Relaxed structures from a DFT study of Ag on Mo's site at the ⟨100⟩ edge dislocation in Mo (Im-3m)

They can include metastable forms and reference structures, such as a clean host or a free molecule. Learned potentials proposed many of the starting structures, and made any amorphous part.

The defect in the dipole's cell (AgMo587), relaxed in PBEsol with the first 382 atoms held:
588
Lattice="33.1361 0 0 0.0801 30.9729 2.2131 0 0 8.8525" pbc="T T T"
Mo 2.434 0.115 2.214
Mo 15.677 0.063 2.215
Mo 5.752 0.269 2.214
Mo 12.323 0.321 2.215
Mo 9.05 0.395 2.215
Mo 23.997 1.814 2.214
Mo 20.755 1.873 2.214
Mo 27.247 1.895 2.215
Mo 30.522 2.029 2.214
Mo 17.471 2.063 2.214
Mo 0.67 2.172 2.214
Mo 3.99 2.324 2.214
Mo 14.122 2.3 2.215
Mo 7.349 2.524 2.214
Mo 10.694 2.629 2.215
Mo 22.416 4.029 2.215
Mo 25.617 4.036 2.215
Mo 19.206 4.133 2.215
Mo 28.83 4.128 2.214
Mo 15.973 4.303 2.215
Mo 32.056 4.253 2.214
Mo 2.166 4.386 2.214
Mo 5.458 4.538 2.214
Mo 12.685 4.525 2.216
Mo 8.857 4.796 2.215
Mo 24.039 6.228 2.215
Mo 20.884 6.273 2.215
Mo 27.196 6.273 2.215
Mo 17.724 6.394 2.215
Mo 30.359 6.372 2.214
Mo 0.39 6.494 2.215
Mo 3.573 6.622 2.215
Mo 11.289 6.626 2.218
Mo 14.548 6.554 2.215
Mo 6.757 6.777 2.215
Mo 19.416 8.543 2.215
Mo 22.511 8.459 2.215
Mo 25.614 8.457 2.215
Mo 28.721 8.528 2.214
Mo 31.82 8.642 2.214
Mo 16.344 8.687 2.215
Mo 1.76 8.773 2.214
Mo 13.34 8.846 2.216
Mo 4.787 8.926 2.214
Mo 7.712 9.121 2.216
Mo 10.466 9.086 2.216
Mo 21.018 10.728 2.215
Mo 24.078 10.677 2.214
Mo 27.144 10.715 2.214
Mo 30.202 10.817 2.214
Mo 17.98 10.856 2.215
Mo 0.104 10.951 2.214
Mo 14.979 11.032 2.215
Mo 3.113 11.105 2.214
Mo 12.019 11.245 2.215
Mo 6.087 11.284 2.215
Mo 9.059 11.44 2.216
Mo 31.664 13.139 2.214
Mo 16.539 13.212 2.215
Mo 1.531 13.295 2.214
Mo 13.554 13.409 2.215
Mo 4.524 13.46 2.214
Mo 7.526 13.598 2.215
Mo 10.556 13.59 2.215
Mo 33.128 15.487 2.214
Mo 2.993 15.645 2.214
Mo 15.066 15.583 2.214
Mo 6.005 15.781 2.215
Mo 9.036 15.83 2.215
Mo 12.066 15.757 2.214
Mo 1.456 17.835 2.215
Mo 13.58 17.935 2.214
Mo 4.477 17.969 2.215
Mo 10.555 18.044 2.214
Mo 7.514 18.054 2.215
Mo 2.918 20.157 2.215
Mo 12.102 20.246 2.214
Mo 5.977 20.26 2.215
Mo 9.043 20.297 2.214
Mo 4.4 22.446 2.214
Mo 7.506 22.517 2.214
Mo 10.61 22.515 2.213
Mo 2.761 24.602 2.214
Mo 5.925 24.702 2.214
Mo 9.081 24.747 2.214
Mo 12.236 24.702 2.214
Mo 1.064 26.721 2.214
Mo 4.29 26.847 2.214
Mo 13.915 26.841 2.214
Mo 7.504 26.938 2.214
Mo 10.705 26.945 2.214
Mo 32.45 28.802 2.214
Mo 2.599 28.945 2.214
Mo 15.65 28.911 2.214
Mo 5.874 29.08 2.214
Mo 12.366 29.101 2.214
Mo 9.124 29.161 2.214
Mo 17.444 30.911 2.214
Mo 30.687 30.859 2.214
Mo 0.778 0.038 4.427
Mo 4.091 0.192 4.427
Mo 13.983 0.196 4.428
Mo 7.407 0.346 4.428
Mo 10.68 0.395 4.428
Mo 22.375 1.824 4.427
Mo 25.617 1.842 4.427
Mo 19.115 1.961 4.427
Mo 28.881 1.958 4.428
Mo 32.161 2.1 4.427
Mo 2.322 2.247 4.427
Mo 15.801 2.174 4.428
Mo 5.661 2.414 4.427
Mo 12.339 2.514 4.428
Mo 9 2.595 4.428
Mo 24.013 4.018 4.428
Mo 20.811 4.069 4.428
Mo 27.222 4.077 4.428
Mo 17.583 4.215 4.428
Mo 30.44 4.188 4.428
Mo 0.538 4.319 4.428
Mo 14.342 4.405 4.428
Mo 3.791 4.456 4.427
Mo 7.144 4.661 4.428
Mo 10.455 4.899 4.429
Mo 22.459 6.238 4.428
Mo 25.615 6.241 4.428
Mo 19.301 6.326 4.428
Mo 28.774 6.317 4.427
Mo 31.938 6.432 4.428
Mo 16.128 6.475 4.428
Mo 1.97 6.557 4.427
Mo 12.932 6.615 4.43
Mo 5.148 6.69 4.428
Mo 8.415 6.878 4.427
Mo 24.06 8.447 4.428
Mo 20.96 8.493 4.428
Mo 27.167 8.486 4.428
Mo 17.872 8.609 4.428
Mo 30.271 8.582 4.427
Mo 0.225 8.705 4.427
Mo 3.281 8.844 4.428
Mo 14.824 8.769 4.429
Mo 11.86 8.926 4.429
Mo 6.259 9.002 4.428
Mo 9.098 9.301 4.43
Mo 22.546 10.692 4.428
Mo 25.611 10.685 4.427
Mo 19.496 10.786 4.428
Mo 28.675 10.76 4.427
Mo 16.474 10.94 4.428
Mo 31.725 10.88 4.427
Mo 1.613 11.026 4.427
Mo 13.495 11.123 4.428
Mo 4.602 11.191 4.428
Mo 7.555 11.398 4.428
Mo 10.557 11.389 4.429
Mo 0.031 13.216 4.427
Mo 15.046 13.31 4.428
Mo 3.028 13.378 4.427
Mo 6.022 13.54 4.428
Mo 12.062 13.508 4.428
Mo 9.043 13.622 4.428
Mo 1.492 15.567 4.427
Mo 4.498 15.715 4.428
Mo 13.567 15.676 4.427
Mo 7.518 15.821 4.428
Mo 10.553 15.811 4.428
Mo 2.965 17.906 4.428
Mo 5.994 18.022 4.428
Mo 12.071 18.002 4.427
Mo 9.035 18.062 4.428
Mo 4.446 20.214 4.428
Mo 7.51 20.289 4.427
Mo 10.575 20.283 4.427
Mo 2.85 22.392 4.428
Mo 5.954 22.488 4.427
Mo 9.06 22.527 4.427
Mo 12.161 22.481 4.427
Mo 4.346 24.657 4.427
Mo 7.506 24.734 4.427
Mo 10.661 24.736 4.427
Mo 2.68 26.786 4.427
Mo 5.898 26.898 4.427
Mo 12.31 26.905 4.427
Mo 9.107 26.956 4.427
Mo 0.96 28.874 4.427
Mo 4.24 29.016 4.427
Mo 14.005 29.014 4.428
Mo 7.503 29.132 4.427
Mo 10.745 29.151 4.428
Mo 32.342 30.936 4.427
Mo 2.434 0.115 6.641
Mo 15.677 0.063 6.641
Mo 5.753 0.269 6.64
Mo 12.323 0.321 6.641
Mo 9.05 0.395 6.641
Mo 23.997 1.814 6.641
Mo 20.755 1.873 6.64
Mo 27.247 1.895 6.641
Mo 30.522 2.029 6.641
Mo 17.471 2.063 6.641
Mo 0.67 2.172 6.641
Mo 3.99 2.324 6.64
Mo 14.122 2.3 6.641
Mo 7.349 2.524 6.641
Mo 10.694 2.629 6.641
Mo 22.416 4.029 6.641
Mo 25.617 4.036 6.641
Mo 19.206 4.133 6.641
Mo 28.83 4.128 6.641
Mo 15.973 4.303 6.641
Mo 32.056 4.253 6.641
Mo 2.166 4.386 6.641
Mo 5.458 4.538 6.64
Mo 12.685 4.525 6.642
Mo 8.857 4.797 6.641
Mo 24.039 6.228 6.641
Mo 20.884 6.273 6.641
Mo 27.196 6.273 6.641
Mo 17.724 6.394 6.641
Mo 30.359 6.372 6.64
Mo 0.39 6.494 6.641
Mo 3.573 6.622 6.641
Mo 11.289 6.626 6.643
Mo 14.548 6.554 6.642
Mo 6.757 6.777 6.641
Mo 19.416 8.543 6.641
Mo 22.511 8.459 6.641
Mo 25.614 8.457 6.641
Mo 28.721 8.528 6.641
Mo 31.82 8.642 6.64
Mo 16.344 8.687 6.642
Mo 1.76 8.773 6.64
Mo 13.34 8.846 6.643
Mo 4.787 8.926 6.641
Mo 7.712 9.121 6.642
Mo 10.466 9.086 6.643
Mo 21.018 10.728 6.641
Mo 24.078 10.677 6.641
Mo 27.144 10.715 6.64
Mo 30.202 10.817 6.64
Mo 17.98 10.856 6.641
Mo 0.104 10.951 6.64
Mo 14.979 11.032 6.641
Mo 3.113 11.105 6.64
Mo 12.019 11.245 6.641
Mo 6.087 11.284 6.641
Mo 9.059 11.44 6.642
Mo 31.664 13.139 6.64
Mo 16.539 13.212 6.641
Mo 1.531 13.295 6.64
Mo 13.554 13.409 6.641
Mo 4.524 13.46 6.64
Mo 7.526 13.598 6.641
Mo 10.556 13.59 6.641
Mo 33.128 15.487 6.64
Mo 2.993 15.645 6.641
Mo 15.066 15.583 6.64
Mo 6.005 15.781 6.641
Mo 9.036 15.83 6.641
Mo 12.066 15.757 6.641
Mo 1.456 17.835 6.641
Mo 13.58 17.935 6.64
Mo 4.477 17.969 6.641
Mo 10.555 18.044 6.64
Mo 7.514 18.054 6.641
Mo 2.918 20.157 6.641
Mo 12.102 20.246 6.64
Mo 5.977 20.26 6.641
Mo 9.043 20.297 6.64
Mo 4.4 22.446 6.641
Mo 7.506 22.517 6.64
Mo 10.61 22.515 6.64
Mo 2.761 24.602 6.641
Mo 5.925 24.702 6.64
Mo 9.081 24.747 6.64
Mo 12.236 24.702 6.64
Mo 1.064 26.721 6.64
Mo 4.29 26.847 6.64
Mo 13.915 26.841 6.64
Mo 7.504 26.938 6.64
Mo 10.705 26.945 6.64
Mo 32.45 28.802 6.641
Mo 2.599 28.945 6.64
Mo 15.65 28.911 6.64
Mo 5.874 29.08 6.64
Mo 12.366 29.101 6.641
Mo 9.124 29.161 6.64
Mo 17.444 30.911 6.64
Mo 30.687 30.859 6.641
Mo 0.778 0.038 8.854
Mo 4.091 0.192 8.854
Mo 13.983 0.196 8.854
Mo 7.407 0.346 8.854
Mo 10.68 0.395 8.855
Mo 22.375 1.824 8.854
Mo 25.617 1.842 8.854
Mo 19.115 1.961 8.854
Mo 28.881 1.958 8.855
Mo 32.161 2.1 8.854
Mo 2.322 2.247 8.854
Mo 15.801 2.174 8.855
Mo 5.661 2.414 8.854
Mo 12.339 2.514 8.855
Mo 9 2.595 8.855
Mo 24.013 4.018 8.855
Mo 20.811 4.069 8.854
Mo 27.222 4.077 8.854
Mo 17.583 4.215 8.854
Mo 30.44 4.188 8.854
Mo 0.538 4.319 8.854
Mo 14.341 4.405 8.855
Mo 3.791 4.456 8.854
Mo 7.144 4.661 8.855
Mo 10.456 4.897 8.856
Mo 22.459 6.238 8.855
Mo 25.615 6.241 8.855
Mo 19.301 6.326 8.855
Mo 28.774 6.317 8.854
Mo 31.938 6.432 8.855
Mo 16.128 6.475 8.855
Mo 1.97 6.557 8.854
Mo 12.932 6.615 8.857
Mo 5.148 6.69 8.855
Mo 8.415 6.878 8.854
Mo 24.06 8.447 8.855
Mo 20.96 8.493 8.855
Mo 27.167 8.486 8.854
Mo 17.872 8.609 8.855
Mo 30.271 8.582 8.854
Mo 0.225 8.705 8.854
Mo 3.281 8.844 8.854
Mo 14.824 8.769 8.856
Mo 11.86 8.926 8.856
Mo 6.259 9.002 8.855
Mo 9.098 9.301 8.856
Mo 22.546 10.692 8.854
Mo 25.611 10.685 8.854
Mo 19.496 10.786 8.855
Mo 28.675 10.76 8.854
Mo 16.474 10.94 8.855
Mo 31.725 10.88 8.854
Mo 1.613 11.026 8.854
Mo 13.495 11.123 8.855
Mo 4.602 11.192 8.854
Mo 7.555 11.398 8.854
Mo 10.557 11.389 8.855
Mo 0.031 13.216 8.854
Mo 15.046 13.31 8.855
Mo 3.028 13.378 8.854
Mo 6.022 13.54 8.855
Mo 12.062 13.508 8.855
Mo 9.043 13.622 8.855
Mo 1.492 15.567 8.854
Mo 4.498 15.715 8.855
Mo 13.567 15.676 8.854
Mo 7.518 15.821 8.855
Mo 10.553 15.811 8.854
Mo 2.965 17.906 8.854
Mo 5.994 18.022 8.855
Mo 12.071 18.002 8.854
Mo 9.035 18.062 8.854
Mo 4.446 20.214 8.854
Mo 7.51 20.289 8.854
Mo 10.575 20.283 8.854
Mo 2.85 22.392 8.854
Mo 5.954 22.488 8.854
Mo 9.06 22.527 8.854
Mo 12.161 22.481 8.854
Mo 4.346 24.657 8.854
Mo 7.506 24.734 8.854
Mo 10.661 24.736 8.853
Mo 2.68 26.786 8.854
Mo 5.898 26.898 8.854
Mo 12.31 26.905 8.854
Mo 9.107 26.956 8.854
Mo 0.96 28.874 8.854
Mo 4.24 29.016 8.854
Mo 14.005 29.014 8.854
Mo 7.503 29.132 8.854
Mo 10.745 29.151 8.854
Mo 32.342 30.936 8.854
Mo 22.566 12.929 2.214
Mo 25.607 12.919 2.214
Mo 19.54 13.038 2.216
Mo 28.644 13.003 2.216
Mo 24.084 15.139 2.216
Mo 21.054 15.217 2.212
Mo 27.118 15.191 2.211
Mo 30.129 15.33 2.215
Mo 18.054 15.392 2.215
Mo 22.566 17.38 2.213
Mo 25.592 17.368 2.217
Mo 28.594 17.516 2.211
Mo 19.57 17.569 2.212
Mo 31.588 17.679 2.214
Mo 16.583 17.764 2.213
Mo 24.065 19.534 2.19
Mo 21.112 19.731 2.214
Mo 27.031 19.685 2.217
Mo 18.147 19.944 2.209
Mo 30.004 19.871 2.21
Mo 33.014 20.024 2.215
Mo 15.144 20.119 2.214
Mo 28.32 22.049 2.205
Mo 19.805 22.121 2.203
Mo 31.355 22.202 2.212
Mo 1.299 22.332 2.214
Mo 16.784 22.287 2.213
Mo 13.708 22.431 2.212
Mo 26.329 24.198 2.211
Mo 21.827 24.33 2.221
Mo 29.537 24.349 2.21
Mo 18.577 24.417 2.212
Mo 32.725 24.479 2.215
Mo 15.4 24.578 2.214
Mo 24.229 26.197 2.228
Mo 20.438 26.445 2.21
Mo 27.656 26.43 2.216
Mo 30.951 26.585 2.213
Mo 17.151 26.668 2.213
Mo 22.419 28.357 2.215
Mo 25.77 28.453 2.214
Mo 29.133 28.649 2.216
Mo 19.002 28.673 2.213
Mo 24.071 30.584 2.214
Mo 20.794 30.658 2.215
Mo 27.368 30.705 2.215
Mo 25.412 21.843 2.276
Mo 22.673 21.9 2.264
Mo 24.086 12.909 4.427
Mo 21.049 12.973 4.428
Mo 27.128 12.953 4.427
Mo 18.036 13.118 4.428
Mo 30.157 13.067 4.427
Mo 25.603 15.149 4.427
Mo 22.568 15.16 4.427
Mo 19.553 15.299 4.427
Mo 28.624 15.258 4.427
Mo 31.628 15.408 4.427
Mo 16.56 15.488 4.427
Mo 24.078 17.36 4.427
Mo 27.1 17.429 4.427
Mo 21.06 17.464 4.427
Mo 30.092 17.599 4.428
Mo 18.078 17.667 4.427
Mo 33.088 17.759 4.428
Mo 15.087 17.856 4.427
Mo 22.566 19.576 4.426
Mo 25.565 19.565 4.427
Mo 28.516 19.783 4.427
Mo 19.636 19.854 4.426
Mo 31.506 19.948 4.427
Mo 16.652 20.033 4.427
Mo 1.395 20.094 4.428
Mo 13.627 20.189 4.427
Mo 24.03 21.649 4.426
Mo 21.246 22.047 4.425
Mo 26.885 21.967 4.427
Mo 29.843 22.13 4.427
Mo 18.289 22.203 4.426
Mo 32.893 22.27 4.428
Mo 15.25 22.365 4.426
Mo 24.685 24.114 4.428
Mo 27.961 24.283 4.427
Mo 20.177 24.355 4.425
Mo 31.143 24.417 4.428
Mo 1.18 24.542 4.427
Mo 16.993 24.499 4.427
Mo 13.821 24.648 4.427
Mo 22.637 26.087 4.426
Mo 25.957 26.318 4.427
Mo 29.326 26.516 4.427
Mo 18.784 26.57 4.427
Mo 32.581 26.654 4.427
Mo 15.54 26.759 4.427
Mo 24.114 28.394 4.427
Mo 20.773 28.467 4.427
Mo 27.459 28.558 4.428
Mo 30.798 28.725 4.428
Mo 17.321 28.798 4.427
Mo 22.438 30.585 4.427
Mo 25.714 30.63 4.427
Mo 19.135 30.779 4.427
Mo 29.029 30.781 4.428
Mo 22.566 12.929 6.64
Mo 25.607 12.919 6.64
Mo 19.54 13.037 6.64
Mo 28.644 13.004 6.638
Mo 24.084 15.139 6.638
Mo 21.054 15.217 6.642
Mo 27.118 15.19 6.642
Mo 30.129 15.33 6.639
Mo 18.054 15.392 6.639
Mo 22.566 17.38 6.64
Mo 25.592 17.368 6.638
Mo 28.594 17.516 6.644
Mo 19.57 17.569 6.642
Mo 31.588 17.68 6.641
Mo 16.583 17.764 6.641
Mo 21.112 19.73 6.639
Mo 27.031 19.684 6.637
Mo 18.147 19.944 6.644
Mo 30.004 19.871 6.646
Mo 33.014 20.024 6.641
Mo 15.144 20.119 6.639
Mo 25.41 21.845 6.577
Mo 22.671 21.897 6.587
Mo 28.32 22.048 6.649
Mo 19.804 22.122 6.648
Mo 31.354 22.201 6.642
Mo 1.299 22.332 6.642
Mo 16.784 22.287 6.64
Mo 13.708 22.431 6.641
Mo 26.328 24.198 6.642
Mo 21.826 24.329 6.629
Mo 29.537 24.349 6.645
Mo 18.578 24.417 6.641
Mo 32.725 24.479 6.639
Mo 15.4 24.578 6.639
Mo 24.229 26.197 6.628
Mo 20.439 26.444 6.642
Mo 27.656 26.43 6.639
Mo 30.951 26.585 6.642
Mo 17.152 26.668 6.642
Mo 22.419 28.357 6.639
Mo 25.77 28.453 6.641
Mo 29.133 28.649 6.639
Mo 19.002 28.673 6.641
Mo 24.071 30.584 6.64
Mo 20.794 30.658 6.639
Mo 27.368 30.705 6.64
Mo 24.065 19.534 6.663
Mo 24.086 12.912 8.853
Mo 21.049 12.971 8.854
Mo 27.128 12.951 8.853
Mo 18.036 13.121 8.854
Mo 30.156 13.069 8.853
Mo 25.604 15.15 8.853
Mo 22.567 15.159 8.853
Mo 19.55 15.293 8.854
Mo 28.627 15.252 8.853
Mo 31.631 15.408 8.853
Mo 16.559 15.488 8.854
Mo 24.077 17.331 8.853
Mo 27.101 17.422 8.853
Mo 21.056 17.454 8.853
Mo 30.09 17.597 8.854
Mo 18.078 17.666 8.853
Mo 33.087 17.761 8.854
Mo 15.086 17.858 8.853
Mo 25.567 19.538 8.853
Mo 22.557 19.554 8.853
Mo 28.513 19.785 8.853
Mo 19.638 19.859 8.853
Mo 16.654 20.037 8.853
Mo 31.504 19.951 8.854
Mo 1.394 20.094 8.854
Mo 13.628 20.188 8.853
Ag 24.049 21.754 8.852
Mo 21.343 22.043 8.852
Mo 26.784 21.965 8.853
Mo 29.807 22.13 8.854
Mo 18.327 22.206 8.852
Mo 32.886 22.269 8.854
Mo 15.258 22.364 8.853
Mo 20.203 24.338 8.852
Mo 24.635 24.266 8.856
Mo 27.954 24.274 8.853
Mo 31.142 24.414 8.854
Mo 1.18 24.541 8.853
Mo 16.998 24.496 8.853
Mo 13.821 24.648 8.853
Mo 22.613 26.101 8.852
Mo 25.992 26.336 8.854
Mo 29.316 26.514 8.854
Mo 18.792 26.562 8.853
Mo 32.58 26.652 8.853
Mo 15.542 26.758 8.854
Mo 24.11 28.393 8.853
Mo 20.77 28.471 8.853
Mo 27.471 28.565 8.854
Mo 30.801 28.725 8.854
Mo 17.322 28.799 8.853
Mo 22.438 30.586 8.853
Mo 25.715 30.631 8.854
Mo 19.137 30.779 8.853
Mo 29.028 30.78 8.854
